Relaxed structures from a DFT study of a Si dangling bond (backed by one Ge, one O and one Si) near the interface of HfO2/SiO2 on Si0.75Ge0.25(001) strained to Si

They can include metastable forms and reference structures, such as a clean host or a free molecule. Learned potentials proposed many of the starting structures, and made any amorphous part.

A reaction's end (ClGe22H4Hf33O130Si100, net moment 1 μB), relaxed in r2SCAN:
290
Lattice="10.8885 0 0 0 10.8885 0 1.0626 -0.3853 38.1647" pbc="T T T"
O 2.831 2.781 0.081
O 8.299 8.15 0.126
Si 4.04 3.875 0.223
Si 9.468 9.282 0.198
Si 1.585 1.761 0.328
Si 1.989 7.068 0.293
Si 4.058 9.401 0.274
Si 7.196 6.992 0.398
Si 7.495 1.813 0.485
Si 9.133 3.584 0.482
Ge 2.816 0.069 1.537
Si 0.233 8.148 1.495
Si 8.506 0.063 1.632
Si 5.667 2.785 1.603
Si 3.061 5.519 1.638
Ge 5.576 8.193 1.623
Ge 8.292 5.401 1.729
Ge 0.056 2.766 1.762
Si 4.282 1.388 2.931
Ge 1.545 4.225 2.993
Si 9.796 6.803 2.956
Si 1.506 9.535 2.963
Ge 7.007 9.627 2.962
Si 6.902 4.104 3.128
Si 4.324 6.821 3.106
Si 9.753 1.307 3.171
Ge 8.388 8.172 4.34
Si 5.599 0.055 4.365
Ge 2.919 2.748 4.35
Si 8.33 2.726 4.42
Si 0.186 5.521 4.428
Si 2.897 8.215 4.363
Si 0.244 -0.033 4.463
Si 5.637 5.485 4.507
Si 6.958 1.381 5.747
Si 1.55 6.869 5.747
Si 1.573 1.381 5.794
Si 4.243 4.118 5.777
Si 9.716 4.109 5.77
Si 7.027 6.844 5.815
Si 9.725 9.532 5.767
Si 4.269 9.565 5.76
Ge 8.336 0.014 7.127
Ge 5.595 2.731 7.14
Si 11.078 2.746 7.146
Ge 2.887 5.495 7.149
Si 2.949 0.058 7.158
Si 8.392 5.485 7.164
Si 5.639 8.209 7.152
Ge 11.053 8.162 7.164
Si 9.717 1.383 8.511
Si 1.519 4.121 8.533
Ge 6.979 4.135 8.537
Si 4.296 6.835 8.529
Ge 1.555 9.582 8.535
Si 4.27 1.389 8.581
Si 9.706 6.811 8.589
Si 6.987 9.547 8.551
Si 5.663 0.036 9.921
Si 11.016 0.018 9.896
Ge 8.343 2.711 9.939
Si 2.92 2.817 9.889
Si 5.605 5.488 9.934
Si 11.078 5.461 9.942
Ge 2.946 8.184 9.947
Si 8.339 8.191 9.929
Si 1.529 1.415 11.119
Si 4.265 4.15 11.348
Si 9.688 4.125 11.279
Si 1.546 6.815 11.323
Si 6.958 6.845 11.28
Si 9.678 9.549 11.33
Si 4.354 9.564 11.285
Si 6.976 1.353 11.373
Ge 2.922 0.11 12.484
Ge 11.037 2.672 12.55
Si 5.619 2.751 12.711
Ge 8.299 5.47 12.679
Si 2.954 5.573 12.737
Si 11.082 8.193 12.666
Si 8.313 -0.026 12.763
Ge 5.658 8.191 12.757
Ge 1.556 4.079 13.916
Si 1.608 9.617 13.874
Si 4.263 1.347 14.021
Si 9.726 1.316 14.035
Si 6.919 4.104 14.128
Si 9.702 6.878 14.052
Si 4.206 6.959 14.237
Ge 7.032 9.537 14.334
Si 2.639 2.478 15.235
Si 10.784 5.16 15.161
Si 0.487 0.192 15.297
Si 8.601 2.913 15.282
Si 3.265 8.885 15.35
Si 5.077 10.483 15.36
Si 5.818 5.758 15.451
Si 8.236 7.841 15.626
O 1.53 1.38 15.714
O 9.689 4.075 15.737
O 7.049 6.754 15.853
H 1.146 5.832 16.371
O 8.117 2.143 16.637
O 3.14 3.175 16.603
O 11.097 10.313 16.726
H 5.306 0.049 16.761
O 2.535 9.013 16.834
O 5.196 5.346 16.891
Cl 2.393 6.176 16.951
O 8.893 8.02 17.123
Si 1.228 9.464 17.692
Si 2.62 3.326 18.129
O 6.469 3.47 18.104
O 10.123 5.866 18.113
Si 7.862 2.658 18.153
O 1.057 3.835 18.221
Si 5.334 4.596 18.302
Si 9.831 7.454 18.334
O 11.235 8.248 18.297
O 9.224 3.439 18.604
O 2.72 1.859 18.786
O 3.85 4.161 18.815
Si 10.523 4.426 18.786
O 1.807 10.29 18.949
O 7.504 1.428 19.11
O 5.969 5.534 19.462
Si 2.042 0.781 19.753
O 9.073 7.674 19.782
O 0.574 1.385 20.13
O 6.697 10.033 20.153
Si 7.559 0.51 20.424
O 10.722 4.679 20.36
O 9.157 0.241 20.63
Si 6.397 5.156 20.98
O 2.916 0.554 21.086
Si 10.393 1.044 21.262
O 7.845 4.51 21.262
Si 9.232 7.959 21.377
Hf 6.014 8.77 21.481
O 5.293 4.126 21.613
O 6.386 6.632 21.677
O 10.387 8.938 21.744
O 7.085 1.189 21.805
O 3.267 5.735 21.835
Hf 9.739 4.453 21.994
O 10.014 2.408 22.125
O 4.156 8.213 22.053
O 9.354 6.558 22.247
O 7.882 8.531 22.196
O 1.558 7.672 22.325
O 2.852 3.125 22.353
Si 3.898 4.342 22.368
O 11.048 0.269 22.527
Si 3.023 7.163 22.538
O 5.418 10.248 22.742
Hf 3.143 1.019 22.989
O 11.309 4.807 23.312
Hf 0.7 9.216 23.293
Hf 7.599 6.612 23.488
O 2.592 9.929 23.471
Hf 6.583 0.834 23.698
O 4.912 1.944 23.752
O 1.586 1.802 23.925
O 3.851 4.581 24.026
O 6.48 4.991 23.987
O 8.871 4.843 24.117
Hf 10.433 1.522 24.156
O 8.405 1.952 24.19
O 3.36 7.187 24.215
O 5.896 7.599 24.197
Hf 1.852 3.817 24.348
Hf 4.451 9.17 24.286
O 11.469 7.81 24.829
Hf 10.438 6.014 24.901
O 8.736 7.432 24.949
O 10.639 10.573 24.909
Hf 5.051 5.911 25.149
O 6.219 10.135 25.06
O 3.714 0.335 25.221
Hf 7.51 3.588 25.179
O 10.998 3.074 25.434
O 1.388 5.467 25.64
O 6.58 1.656 25.72
Hf 4.549 2.189 25.892
O 2.721 2.998 26.074
O 5.597 4.001 26.099
Hf 2.165 7.304 26.174
O 3.723 8.762 26.191
O 6.703 6.261 26.491
O 3.769 6.011 26.674
O 8.6 9.751 26.687
O 9.792 5.979 26.775
Hf 6.818 -0.26 26.923
Hf 8.301 7.571 26.944
O 1.452 0.759 27.013
O 1.286 9.104 27.033
Hf 10.52 10.396 26.959
O 8.002 3.743 27.071
Hf 3.02 10.461 27.063
O 9.921 1.433 27.188
Hf 0.942 2.7 27.325
O 4.691 0.873 27.519
O 6.491 8.801 27.721
Hf 6.512 4.9 28.055
O 1.952 6.89 28.236
O 9.98 7.935 28.178
O 7.267 1.115 28.359
O 10.391 3.896 28.368
Hf 8.878 2.476 28.538
O 2.24 3.778 28.487
O 4.906 3.651 28.614
Hf 3.383 5.456 28.656
O 8.026 6.159 28.711
Hf 9.957 5.839 28.912
O 5.228 6.37 29.015
O 2.773 9.708 29.027
O 10.62 10.319 29.042
Hf 0.839 8.496 29.14
Hf 5.598 1.863 29.367
O 0.924 1.851 29.509
Hf 5.763 8.312 29.55
O 7.3 3.452 29.563
O 5.409 10.471 29.826
O 3.728 1.493 30.059
O 11.068 6.924 30.276
O 9.279 1.867 30.435
Hf 2.355 2.955 30.364
O 2.907 5.098 30.544
O 7.381 8.192 30.525
Hf 10.899 0.476 30.748
Hf 3.605 10.348 30.68
O 9.534 4.655 30.894
O 4.397 8.454 31.048
O 0.923 9.347 31.049
O 5.847 2.493 31.398
Hf 7.927 3.23 31.552
O 1.945 0.844 31.762
O 1.049 3.676 31.812
Si 10.571 4.492 32.113
Si 7.706 8.391 32.095
O 3.495 3.365 32.234
O 7.067 4.916 32.224
Hf 11.159 7.856 32.3
O 9.877 0.078 32.438
O 2.386 7.199 32.42
O 9.166 7.829 32.363
O 7.457 9.938 32.468
Hf 2.508 5.171 32.617
Si 4.828 2.589 32.673
O 7.801 1.692 32.786
O 11.228 5.8 32.782
O 6.492 7.577 32.908
O 3.21 9.825 32.861
O 4.26 1.105 33.048
Si 8.402 0.232 33.078
O 4.716 5.929 33.094
Hf 4.048 7.938 33.118
Si 2.747 0.463 33.15
O 9.745 3.575 33.209
Si 6.366 5.924 33.239
O 5.435 3.313 34.004
O 11.191 8.713 34.089
O 1.918 0.77 34.465
O 2.429 5.176 34.58
O 8.251 0.051 34.702
O 7.176 5.825 34.653
Si 9.966 3.424 34.871
O 3.408 7.59 34.975
O 11.494 2.875 35.205
O 8.774 2.495 35.411
O 9.627 4.903 35.413
O 9.249 7.459 35.392
O 3.476 2.536 35.48
Si 5.103 2.791 35.529
Si 10.748 8.128 35.518
Si 1.944 1.956 35.581
Si 8.479 6.05 35.608
Si 2.428 6.43 35.598
Si 7.792 1.228 35.708
O 6.179 1.556 35.665
O 11.81 6.964 35.88
O 5.435 3.787 36.78
O 10.805 9.205 36.765
O 1.844 1.27 37.045
O 2.834 5.857 37.069
O 7.862 5.977 37.11
O 8.113 0.764 37.213
H 5.772 9.589 37.232
H 10.697 3.635 37.331
O 4.004 7.919 37.967

A reaction's end (ClGe22H4Hf33O130Si100, net moment 1 μB), relaxed in r2SCAN:
290
Lattice="10.8885 0 0 0 10.8885 0 1.0626 -0.3853 38.1647" pbc="T T T"
O 2.832 2.79 0.079
O 8.302 8.158 0.121
Si 4.041 3.884 0.211
Si 9.47 9.29 0.186
Si 1.586 1.769 0.319
Si 1.992 7.074 0.283
Si 4.062 9.409 0.26
Si 7.198 7 0.385
Si 7.496 1.819 0.475
Si 9.136 3.59 0.47
Ge 2.82 0.075 1.526
Si 0.236 8.157 1.484
Si 8.508 0.07 1.625
Si 5.669 2.794 1.593
Si 3.062 5.526 1.631
Ge 5.58 8.201 1.613
Ge 8.296 5.407 1.717
Ge 0.056 2.775 1.756
Si 4.283 1.396 2.916
Si 9.798 6.81 2.939
Ge 1.546 4.232 2.982
Si 1.508 9.543 2.95
Ge 7.008 9.634 2.951
Si 6.904 4.113 3.114
Si 4.326 6.83 3.094
Si 9.754 1.314 3.162
Ge 2.921 2.754 4.342
Ge 8.391 8.177 4.331
Si 5.599 0.064 4.355
Si 8.328 2.735 4.41
Si 0.185 5.529 4.419
Si 2.899 8.223 4.351
Si 0.246 -0.027 4.453
Si 5.64 5.493 4.496
Si 6.956 1.391 5.733
Si 1.551 6.878 5.729
Si 4.269 9.574 5.745
Si 1.573 1.386 5.783
Si 4.247 4.125 5.762
Si 9.714 4.119 5.756
Si 7.029 6.849 5.803
Si 9.728 9.538 5.753
Ge 8.334 0.021 7.114
Ge 5.593 2.736 7.138
Si 11.078 2.755 7.132
Ge 2.889 5.502 7.135
Si 5.64 8.217 7.139
Si 2.949 0.064 7.153
Si 8.393 5.492 7.159
Ge 11.057 8.17 7.158
Si 9.715 1.391 8.49
Si 1.522 4.127 8.513
Ge 6.976 4.144 8.526
Si 4.294 6.845 8.508
Ge 1.557 9.588 8.529
Si 6.986 9.555 8.533
Si 4.266 1.392 8.576
Si 9.711 6.819 8.579
Si 5.653 0.027 9.918
Si 11.013 0.032 9.893
Ge 8.341 2.711 9.934
Si 2.91 2.824 9.886
Si 5.602 5.505 9.926
Si 11.094 5.469 9.931
Si 8.341 8.204 9.915
Ge 2.95 8.19 9.95
Si 1.517 1.427 11.121
Si 9.705 4.123 11.247
Si 4.248 4.171 11.33
Si 1.563 6.812 11.324
Si 6.933 6.892 11.253
Si 4.377 9.538 11.294
Si 9.678 9.563 11.318
Si 6.971 1.343 11.355
Ge 2.924 0.107 12.48
Ge 11.029 2.678 12.59
Ge 8.311 5.508 12.612
Si 5.603 2.758 12.666
Si 11.087 8.201 12.65
Si 8.295 -0.038 12.766
Si 2.954 5.566 12.766
Ge 5.566 8.085 12.823
Ge 1.513 4.109 13.944
Si 1.619 9.612 13.867
Si 9.689 1.309 14.05
Si 4.254 1.371 13.998
Si 6.94 4.125 14.007
Si 9.701 6.874 13.999
Ge 6.993 9.505 14.293
Si 4.065 6.851 14.484
Si 2.61 2.484 15.235
Si 10.759 5.202 15.224
Si 0.471 0.176 15.288
Si 8.547 2.952 15.26
Si 5.892 5.705 15.433
Si 3.282 8.915 15.373
Si 5.08 10.525 15.354
Si 8.254 7.845 15.61
O 1.51 1.368 15.694
O 9.629 4.096 15.704
O 7.092 6.735 15.835
Cl 2.766 6.076 16.213
H 11.251 5.828 16.435
O 7.939 2.284 16.616
O 3.143 3.106 16.622
H 5.35 0.116 16.738
O 11.091 10.282 16.708
O 2.526 8.968 16.849
O 5.472 5.058 16.853
O 8.91 8.027 17.109
Si 1.223 9.446 17.687
Si 2.609 3.366 18.126
Si 7.867 2.622 18.199
O 1.075 3.959 18.175
O 10.008 5.883 18.278
O 11.242 8.224 18.306
Si 5.376 4.535 18.355
Si 9.803 7.484 18.365
O 6.439 3.323 18.489
O 9.253 3.401 18.581
O 3.83 4.238 18.773
Si 10.515 4.428 18.807
O 2.668 1.934 18.852
O 1.801 10.32 18.914
O 7.703 1.262 19.029
O 5.962 5.576 19.459
Si 2 0.796 19.752
O 9.043 7.792 19.797
O 11.398 1.351 20.116
O 6.692 10.005 20.152
Si 7.57 0.471 20.419
O 10.756 4.583 20.389
O 9.134 0.172 20.786
Si 6.404 5.153 20.967
O 2.871 0.549 21.084
O 7.85 4.499 21.249
Si 10.389 1.019 21.304
Si 9.215 7.984 21.4
Hf 6.012 8.744 21.477
O 5.291 4.129 21.598
O 7.021 1.224 21.739
O 6.397 6.62 21.687
O 3.261 5.729 21.844
O 10.38 8.934 21.809
Hf 9.736 4.44 22.004
O 4.157 8.201 22.068
O 10.02 2.392 22.159
O 9.335 6.551 22.22
O 7.868 8.536 22.233
O 2.846 3.123 22.349
O 1.559 7.667 22.342
Si 3.899 4.334 22.363
O 11.112 0.275 22.55
Si 3.022 7.154 22.551
O 5.426 10.234 22.729
Hf 3.121 1.015 22.981
O 11.31 4.814 23.32
Hf 0.713 9.212 23.323
Hf 7.602 6.604 23.494
O 2.61 9.921 23.481
Hf 6.577 0.842 23.652
O 4.898 1.932 23.732
O 1.594 1.812 23.954
O 3.86 4.567 24.025
O 6.483 4.979 23.99
O 8.874 4.84 24.121
Hf 10.44 1.522 24.176
O 8.404 1.939 24.177
O 3.364 7.174 24.226
O 5.9 7.588 24.207
Hf 4.463 9.166 24.285
Hf 1.856 3.824 24.351
Hf 10.444 6.008 24.913
O 11.475 7.803 24.851
O 10.646 10.567 24.918
O 8.747 7.426 24.951
O 6.224 10.144 25.04
O 3.713 0.337 25.229
Hf 7.51 3.578 25.179
Hf 5.054 5.902 25.151
O 10.994 3.084 25.442
O 6.573 1.658 25.696
O 1.395 5.464 25.652
Hf 4.545 2.187 25.876
O 2.723 3.005 26.083
O 5.601 3.997 26.108
Hf 2.176 7.303 26.183
O 3.73 8.764 26.193
O 6.709 6.261 26.492
O 3.779 6.008 26.682
O 8.605 9.747 26.681
O 9.792 5.974 26.784
Hf 6.827 -0.255 26.899
Hf 8.306 7.569 26.943
O 1.454 0.761 27.019
O 1.295 9.106 27.04
Hf 10.524 10.391 26.964
O 8.005 3.739 27.07
Hf 3.026 10.465 27.063
O 9.92 1.43 27.178
Hf 0.948 2.703 27.327
O 4.693 0.887 27.517
O 6.49 8.812 27.712
Hf 6.516 4.901 28.055
O 1.962 6.893 28.244
O 9.988 7.937 28.175
O 7.267 1.117 28.344
O 10.391 3.893 28.371
Hf 8.88 2.472 28.532
O 2.239 3.783 28.493
O 4.906 3.666 28.628
Hf 3.395 5.455 28.661
O 8.03 6.16 28.715
Hf 9.959 5.837 28.913
O 5.235 6.379 29.017
O 2.778 9.71 29.031
O 10.621 10.32 29.046
Hf 0.846 8.496 29.141
Hf 5.598 1.864 29.357
O 0.925 1.853 29.512
Hf 5.767 8.322 29.541
O 7.303 3.448 29.559
O 5.413 10.48 29.826
O 3.729 1.497 30.058
O 11.071 6.924 30.277
O 9.277 1.864 30.434
Hf 2.357 2.955 30.364
O 2.91 5.101 30.549
O 7.387 8.202 30.516
Hf 10.9 0.477 30.749
Hf 3.609 10.353 30.68
O 9.535 4.655 30.894
O 4.405 8.46 31.048
O 0.925 9.349 31.05
O 5.85 2.492 31.395
Hf 7.927 3.228 31.545
O 1.949 0.845 31.763
O 1.051 3.676 31.814
Si 10.572 4.493 32.112
Si 7.708 8.395 32.087
O 3.496 3.364 32.236
O 7.069 4.916 32.217
Hf 11.16 7.855 32.293
O 9.879 0.081 32.441
O 2.388 7.2 32.417
O 9.167 7.832 32.36
O 7.457 9.94 32.466
Hf 2.508 5.171 32.614
Si 4.831 2.588 32.667
O 7.802 1.695 32.789
O 11.227 5.801 32.784
O 6.495 7.578 32.898
O 3.213 9.825 32.863
O 4.264 1.105 33.049
Si 8.403 0.234 33.076
Si 2.75 0.464 33.149
O 4.718 5.929 33.092
Hf 4.051 7.939 33.108
O 9.745 3.575 33.209
Si 6.368 5.925 33.229
O 5.439 3.314 33.998
O 11.196 8.717 34.083
O 1.92 0.771 34.464
O 2.43 5.178 34.579
O 7.18 5.828 34.644
O 8.251 0.051 34.701
Si 9.966 3.426 34.867
O 3.412 7.594 34.971
O 11.495 2.879 35.203
O 8.777 2.498 35.414
O 9.629 4.905 35.413
O 9.254 7.463 35.388
O 3.478 2.54 35.478
Si 5.104 2.795 35.521
Si 10.753 8.133 35.509
Si 1.945 1.96 35.574
Si 8.482 6.054 35.598
Si 2.431 6.435 35.591
Si 7.792 1.23 35.703
O 6.18 1.561 35.666
O 11.815 6.972 35.882
O 5.436 3.795 36.772
O 10.805 9.214 36.756
O 1.844 1.276 37.041
O 2.838 5.86 37.064
O 7.862 5.985 37.1
O 8.112 0.763 37.209
H 5.775 9.595 37.218
H 10.706 3.641 37.321
O 4.009 7.924 37.959

A reaction's end (ClGe22H4Hf33O130Si100, net moment 1 μB), relaxed in r2SCAN:
290
Lattice="10.8885 0 0 0 10.8885 0 1.0626 -0.3853 38.1647" pbc="T T T"
O 2.827 2.779 0.078
O 8.294 8.149 0.124
Si 4.034 3.874 0.223
Si 9.462 9.281 0.199
Si 1.58 1.76 0.327
Si 1.983 7.067 0.294
Si 4.053 9.4 0.276
Si 7.19 6.992 0.399
Si 7.489 1.813 0.486
Si 9.127 3.583 0.483
Ge 2.81 0.068 1.538
Si 0.227 8.147 1.497
Si 8.499 0.062 1.633
Si 5.661 2.784 1.605
Si 3.054 5.517 1.638
Ge 5.571 8.191 1.625
Ge 8.286 5.401 1.73
Ge 0.051 2.765 1.761
Si 4.275 1.387 2.933
Ge 1.539 4.223 2.994
Si 9.789 6.802 2.958
Si 1.5 9.534 2.965
Ge 7.001 9.625 2.965
Si 6.896 4.102 3.13
Si 4.317 6.82 3.107
Si 9.748 1.305 3.171
Ge 8.382 8.171 4.343
Si 5.592 0.054 4.366
Ge 2.913 2.747 4.352
Si 8.324 2.724 4.421
Si 0.18 5.519 4.429
Si 2.891 8.213 4.364
Si 0.237 -0.034 4.465
Si 5.63 5.483 4.509
Si 6.952 1.379 5.748
Si 1.542 6.868 5.748
Si 1.566 1.38 5.797
Si 4.237 4.117 5.78
Si 9.71 4.108 5.772
Si 7.02 6.842 5.818
Si 9.719 9.531 5.77
Si 4.263 9.563 5.761
Ge 8.329 0.012 7.13
Ge 5.59 2.73 7.141
Si 11.072 2.744 7.149
Si 2.943 0.056 7.16
Ge 2.878 5.493 7.15
Si 8.385 5.482 7.166
Si 5.632 8.207 7.155
Ge 11.046 8.161 7.167
Si 9.71 1.382 8.514
Si 1.512 4.12 8.537
Ge 6.974 4.133 8.541
Si 4.287 6.833 8.53
Ge 1.548 9.582 8.538
Si 4.265 1.387 8.581
Si 9.699 6.809 8.592
Si 6.981 9.544 8.555
Si 5.657 0.035 9.924
Si 11.009 0.018 9.901
Ge 8.34 2.711 9.944
Si 2.915 2.814 9.889
Si 5.595 5.486 9.934
Si 11.069 5.46 9.947
Ge 2.936 8.181 9.949
Si 8.331 8.185 9.934
Si 1.52 1.421 11.121
Si 4.26 4.147 11.35
Si 9.68 4.125 11.287
Si 1.535 6.816 11.328
Si 6.95 6.835 11.284
Si 9.673 9.544 11.332
Si 4.343 9.566 11.285
Si 6.972 1.35 11.377
Ge 2.911 0.112 12.484
Ge 11.048 2.692 12.558
Si 5.612 2.747 12.715
Ge 8.294 5.47 12.692
Si 2.941 5.563 12.734
Si 11.065 8.184 12.676
Si 8.312 -0.03 12.765
Ge 5.66 8.2 12.753
Ge 1.533 4.11 13.947
Si 1.597 9.617 13.871
Si 4.254 1.348 14.021
Si 9.736 1.316 14.02
Si 6.925 4.08 14.141
Si 9.713 6.846 14.068
Si 4.201 6.96 14.214
Ge 7.034 9.532 14.341
Si 2.629 2.493 15.224
Si 0.488 0.2 15.298
Si 8.626 2.899 15.288
Si 10.814 5.193 15.267
Si 3.26 8.894 15.339
Si 5.82 5.754 15.426
Si 5.076 10.482 15.355
Si 8.235 7.819 15.621
O 1.533 1.386 15.72
O 9.69 4.069 15.748
O 7.036 6.741 15.878
O 8.176 2.092 16.643
O 3.129 3.203 16.595
O 11.089 10.33 16.733
H 5.295 0.042 16.761
O 2.527 9.035 16.823
O 5.122 5.378 16.888
H 3.616 5.907 16.963
O 8.886 8 17.123
Cl 2.354 6.236 17.163
Si 1.22 9.471 17.688
O 6.518 3.513 17.964
Si 7.885 2.657 18.131
Si 2.628 3.289 18.131
O 10.143 5.855 18.127
O 1.071 3.798 18.255
Si 5.357 4.57 18.287
Si 9.833 7.442 18.326
O 11.235 8.239 18.275
O 9.237 3.428 18.617
O 2.741 1.816 18.764
O 3.885 4.11 18.806
Si 10.539 4.413 18.797
O 1.792 10.271 18.966
O 7.439 1.492 19.136
O 5.992 5.496 19.448
Si 2.05 0.765 19.756
O 9.077 7.67 19.775
O 0.597 1.397 20.138
O 6.697 10.054 20.151
Si 7.554 0.535 20.422
O 10.732 4.677 20.37
O 9.16 0.28 20.582
Si 6.401 5.155 20.982
O 2.929 0.549 21.088
Si 10.394 1.058 21.252
O 7.846 4.513 21.273
Si 9.233 7.962 21.367
Hf 6.014 8.786 21.478
O 5.291 4.131 21.611
O 6.383 6.64 21.657
O 10.385 8.946 21.73
O 7.103 1.188 21.821
O 3.268 5.743 21.829
Hf 9.743 4.459 21.998
O 4.156 8.221 22.044
O 10.013 2.416 22.123
O 9.355 6.566 22.244
O 7.882 8.536 22.186
O 1.557 7.68 22.317
O 2.855 3.129 22.35
Si 3.896 4.35 22.367
O 11.028 0.271 22.521
Si 3.023 7.172 22.531
O 5.414 10.259 22.743
Hf 3.149 1.025 22.991
O 11.31 4.815 23.313
Hf 0.696 9.221 23.286
Hf 7.598 6.621 23.481
O 2.587 9.935 23.469
Hf 6.585 0.838 23.709
O 4.916 1.954 23.755
O 1.582 1.805 23.915
O 3.847 4.591 24.023
O 6.479 5.002 23.98
O 8.87 4.851 24.116
Hf 10.43 1.525 24.153
O 8.405 1.961 24.194
O 3.358 7.195 24.208
O 5.895 7.607 24.187
Hf 1.85 3.82 24.347
Hf 4.447 9.177 24.284
O 11.467 7.815 24.822
Hf 10.436 6.021 24.901
O 8.731 7.438 24.945
O 10.637 10.577 24.906
Hf 5.051 5.919 25.144
O 6.217 10.137 25.062
O 3.714 0.341 25.216
Hf 7.508 3.598 25.176
O 10.998 3.076 25.431
O 1.386 5.472 25.639
O 6.58 1.659 25.725
Hf 4.55 2.195 25.897
O 2.72 3 26.071
O 5.595 4.008 26.09
Hf 2.163 7.309 26.171
O 3.721 8.767 26.188
O 6.701 6.266 26.486
O 3.768 6.017 26.669
O 8.597 9.756 26.686
O 9.79 5.985 26.773
Hf 6.814 -0.257 26.927
Hf 8.298 7.576 26.943
O 1.45 0.763 27.009
O 1.283 9.107 27.03
Hf 10.518 10.401 26.956
O 7.999 3.749 27.068
Hf 3.017 10.465 27.061
O 9.919 1.438 27.187
Hf 0.939 2.703 27.325
O 4.69 0.872 27.517
O 6.49 8.802 27.721
Hf 6.51 4.904 28.052
O 1.95 6.895 28.233
O 9.976 7.94 28.177
O 7.267 1.118 28.361
O 10.388 3.901 28.365
Hf 8.876 2.482 28.537
O 2.239 3.781 28.483
O 4.905 3.649 28.602
Hf 3.379 5.46 28.652
O 8.023 6.164 28.708
Hf 9.953 5.844 28.911
O 5.225 6.371 29.012
O 2.769 9.713 29.024
O 10.619 10.324 29.039
Hf 0.836 8.501 29.139
Hf 5.596 1.867 29.367
O 0.922 1.856 29.505
Hf 5.76 8.314 29.55
O 7.297 3.458 29.561
O 5.408 10.473 29.824
O 3.726 1.498 30.056
O 11.067 6.927 30.273
O 9.278 1.873 30.433
Hf 2.353 2.958 30.362
O 2.907 5.101 30.54
O 7.377 8.192 30.525
Hf 10.896 0.481 30.746
Hf 3.603 10.352 30.678
O 9.53 4.661 30.891
O 4.393 8.457 31.046
O 0.919 9.352 31.047
O 5.844 2.5 31.397
Hf 7.924 3.236 31.552
O 1.942 0.849 31.759
O 1.046 3.681 31.808
Si 10.567 4.497 32.111
Si 7.703 8.394 32.094
O 3.491 3.369 32.232
O 7.063 4.921 32.222
Hf 11.156 7.86 32.3
O 9.873 0.082 32.435
O 2.383 7.204 32.417
O 9.163 7.832 32.361
O 7.454 9.942 32.465
Hf 2.505 5.176 32.615
Si 4.825 2.593 32.672
O 7.797 1.695 32.781
O 11.225 5.805 32.78
O 6.489 7.582 32.908
O 3.206 9.829 32.858
O 4.257 1.108 33.043
Si 8.398 0.236 33.076
Si 2.743 0.468 33.147
O 4.712 5.933 33.092
Hf 4.044 7.942 33.118
O 9.741 3.579 33.206
Si 6.362 5.928 33.239
O 5.431 3.317 34.003
O 11.186 8.717 34.088
O 1.913 0.774 34.461
O 2.426 5.18 34.577
O 8.247 0.054 34.699
O 7.171 5.828 34.652
Si 9.961 3.427 34.869
O 3.403 7.593 34.973
O 11.49 2.878 35.202
O 8.769 2.498 35.407
O 9.623 4.906 35.41
O 9.244 7.462 35.39
O 3.471 2.539 35.476
Si 5.098 2.793 35.529
Si 10.743 8.131 35.517
Si 1.939 1.958 35.579
Si 8.474 6.053 35.608
Si 2.423 6.432 35.597
Si 7.787 1.231 35.707
O 6.175 1.558 35.661
O 11.804 6.966 35.876
O 5.431 3.788 36.78
O 10.8 9.206 36.766
O 1.839 1.271 37.042
O 2.828 5.858 37.068
O 7.857 5.978 37.109
O 8.108 0.767 37.211
H 5.767 9.587 37.233
H 10.689 3.633 37.33
O 3.999 7.917 37.967
